Relaxed crystal structures

PtSe4 (P21/c), relaxed in r2SCAN+D4:
{"group": "P2_1/c", "cell": {"a": 6.676, "b": 4.98, "c": 6.909, "beta": 91.96}, "sites": [["Pt", "2a", 0, 0, 0], ["Se", "4e", 0.1989, 0.1927, 0.2825], ["Se", "4e", 0.2855, 0.6768, 0.981]]}

PtAu2Se4 (P2/m), relaxed in r2SCAN+D4:
{"group": "P2/m", "cell": {"a": 7.084, "b": 3.71, "c": 6.943, "beta": 107.1}, "sites": [["Pt", "1a", 0, 0, 0], ["Au", "1e", 0.5, 0.5, 0], ["Au", "1f", 0, 0.5, 0.5], ["Se", "2m", 0.7299, 0, 0.1652], ["Se", "2n", 0.1648, 0.5, 0.2362]]}

CuPt2Se6 (P-31m), relaxed in r2SCAN+D4:
{"group": "P-31m", "cell": {"a": 6.459, "c": 4.946}, "sites": [["Cu", "1a", 0, 0, 0], ["Pt", "2c", "1/3", "2/3", 0], ["Se", "6k", 0.3356, 0, 0.26]]}

PtGeSe4 (P2/m), relaxed in r2SCAN+D4:
{"group": "P2/m", "cell": {"a": 5.836, "b": 3.663, "c": 6.3, "beta": 91.56}, "sites": [["Pt", "1a", 0, 0, 0], ["Ge", "1f", 0, 0.5, 0.5], ["Se", "2m", 0.2465, 0, 0.3326], ["Se", "2n", 0.233, 0.5, 0.8425]]}

GeSe2 (P-3m1), relaxed in r2SCAN+D4:
{"group": "P-3m1", "cell": {"a": 3.599, "c": 6.194}, "sites": [["Ge", "1a", 0, 0, 0], ["Se", "2d", "1/3", "2/3", 0.2402]]}

PtGe2Se6 (C2/m), relaxed in r2SCAN+D4:
{"group": "C2/m", "cell": {"a": 18.742, "b": 3.641, "c": 6.04, "beta": 91.17}, "sites": [["Pt", "2a", 0, 0, 0], ["Ge", "4i", 0.3319, 0, -0.0058], ["Se", "4i", 0.1104, 0, 0.2402], ["Se", "4i", 0.4462, 0, 0.2258], ["Se", "4i", 0.779, 0, 0.2458]]}

PtGaGeSe6 (Cm), relaxed in r2SCAN+D4:
{"group": "Cm", "cell": {"a": 19.157, "b": 3.7, "c": 5.416, "beta": 89.11}, "sites": [["Pt", "2a", 0, 0, 0], ["Ge", "2a", 0.3307, 0, 0.9988], ["Ga", "2a", 0.6697, 0, 0.0083], ["Se", "2a", 0.1067, 0, 0.2615], ["Se", "2a", 0.8941, 0, 0.7409], ["Se", "2a", 0.4455, 0, 0.2457], ["Se", "2a", 0.5558, 0, 0.7525], ["Se", "2a", 0.7798, 0, 0.2717], ["Se", "2a", 0.2244, 0, 0.7374]]}

Pt2GaGeSe8 (C2/m), relaxed in r2SCAN+D4:
{"group": "C2/m", "cell": {"a": 12.787, "b": 7.448, "c": 5.328, "beta": 89.75}, "sites": [["Ga", "2a", 0, 0, 0], ["Ge", "2b", 0, 0.5, 0], ["Pt", "4e", 0.25, 0.25, 0], ["Se", "4i", 0.1692, 0, 0.2512], ["Se", "4i", 0.1699, 0.5, 0.2499], ["Se", "8j", 0.4119, 0.2484, 0.2626]]}

Pt2GaGeSe8 (P2/m), relaxed in r2SCAN+D4:
{"group": "P2/m", "cell": {"a": 12.793, "b": 3.714, "c": 5.353, "beta": 89.88}, "sites": [["Ga", "1a", 0, 0, 0], ["Ge", "1d", 0.5, 0, 0], ["Pt", "2n", 0.2515, 0.5, 0.0053], ["Se", "2m", 0.1701, 0, 0.255], ["Se", "2m", 0.6691, 0, 0.245], ["Se", "2n", 0.4139, 0.5, 0.2652], ["Se", "2n", 0.9099, 0.5, 0.259]]}

Pt2GaSe6 (C2/m), relaxed in r2SCAN+D4:
{"group": "C2/m", "cell": {"a": 19.383, "b": 3.737, "c": 5.168, "beta": 89.01}, "sites": [["Ga", "2a", 0, 0, 0], ["Pt", "4i", 0.3338, 0, 0.0025], ["Se", "4i", 0.1133, 0, 0.2557], ["Se", "4i", 0.4401, 0, 0.2671], ["Se", "4i", 0.7758, 0, 0.2507]]}

Pt2GaGeSe8 (P2/m), relaxed in r2SCAN:
{"group": "P2/m", "cell": {"a": 12.818, "b": 3.714, "c": 5.531, "beta": 90.07}, "sites": [["Ga", "1a", 0, 0, 0], ["Ge", "1d", 0.5, 0, 0], ["Pt", "2n", 0.2518, 0.5, 0.0041], ["Se", "2m", 0.1707, 0, 0.2456], ["Se", "2m", 0.6689, 0, 0.238], ["Se", "2n", 0.4142, 0.5, 0.2578], ["Se", "2n", 0.9097, 0.5, 0.2528]]}

Pt2GaGeSe8 (C2/m), relaxed in r2SCAN+D4:
{"group": "C2/m", "cell": {"a": 26.401, "b": 3.67, "c": 15.489, "beta": 131.7}, "sites": [["Ga", "4i", 0.8236, 0, 0.2441], ["Ge", "4i", 0.5963, 0, 0.2567], ["Pt", "4i", 0.9794, 0, 0.2619], ["Pt", "4i", 0.2134, 0, 0.2501], ["Se", "4i", 0.8519, 0, 0.129], ["Se", "4i", 0.4867, 0, 0.3781], ["Se", "4i", 0.4715, 0, 0.1428], ["Se", "4i", 0.105, 0, 0.3825], ["Se", "4i", 0.0878, 0, 0.1308], ["Se", "4i", 0.7224, 0, 0.3694], ["Se", "4i", 0.7006, 0, 0.1253], ["Se", "4i", 0.3418, 0, 0.3648]]}

Pt2GaGeSe8 (C2/m), relaxed in r2SCAN+D4:
{"group": "C2/m", "cell": {"a": 12.416, "b": 3.725, "c": 12.729, "beta": 119.35}, "sites": [["Ga", "2a", 0, 0, 0], ["Ge", "2c", 0, 0, 0.5], ["Pt", "4i", 0.4977, 0, 0.2504], ["Se", "4i", 0.122, 0, 0.2298], ["Se", "4i", 0.1257, 0, 0.7281], ["Se", "4i", 0.6288, 0, 0.4745], ["Se", "4i", 0.6296, 0, 0.9751]]}
